Relaxed crystal structures

NdInO3 (Pnma), relaxed in r2SCAN:
{"group": "Pnma", "cell": {"a": 5.932, "b": 8.178, "c": 5.638}, "sites": [["Nd", "4c", 0.0616, 0.25, 0.4805], ["In", "4a", 0, 0, 0], ["O", "4c", 0.4491, 0.25, 0.6232], ["O", "8d", 0.1955, 0.5642, 0.6924]]}

YGaO3 (Pnma), relaxed in r2SCAN:
{"group": "Pnma", "cell": {"a": 5.544, "b": 7.557, "c": 5.26}, "sites": [["Y", "4c", 0.0675, 0.25, 0.4819], ["Ga", "4a", 0, 0, 0], ["O", "4c", 0.4643, 0.25, 0.6066], ["O", "8d", 0.1966, 0.5547, 0.6947]]}

LaYO3 (Pnma), relaxed in r2SCAN:
{"group": "Pnma", "cell": {"a": 6.091, "b": 8.526, "c": 5.881}, "sites": [["La", "4c", 0.049, 0.25, 0.4846], ["Y", "4a", 0, 0, 0], ["O", "4c", 0.4402, 0.25, 0.6299], ["O", "8d", 0.1931, 0.5691, 0.6912]]}

YScO3 (Pnma), relaxed in r2SCAN:
{"group": "Pnma", "cell": {"a": 5.713, "b": 7.909, "c": 5.421}, "sites": [["Y", "4c", 0.0632, 0.25, 0.4804], ["Sc", "4a", 0, 0, 0], ["O", "4c", 0.4434, 0.25, 0.6291], ["O", "8d", 0.1939, 0.5675, 0.691]]}

LaScO3 (Pnma), relaxed in r2SCAN:
{"group": "Pnma", "cell": {"a": 5.792, "b": 8.095, "c": 5.676}, "sites": [["La", "4c", 0.0438, 0.25, 0.4891], ["Sc", "4a", 0, 0, 0], ["O", "4c", 0.4679, 0.25, 0.5981], ["O", "8d", 0.204, 0.5521, 0.7041]]}
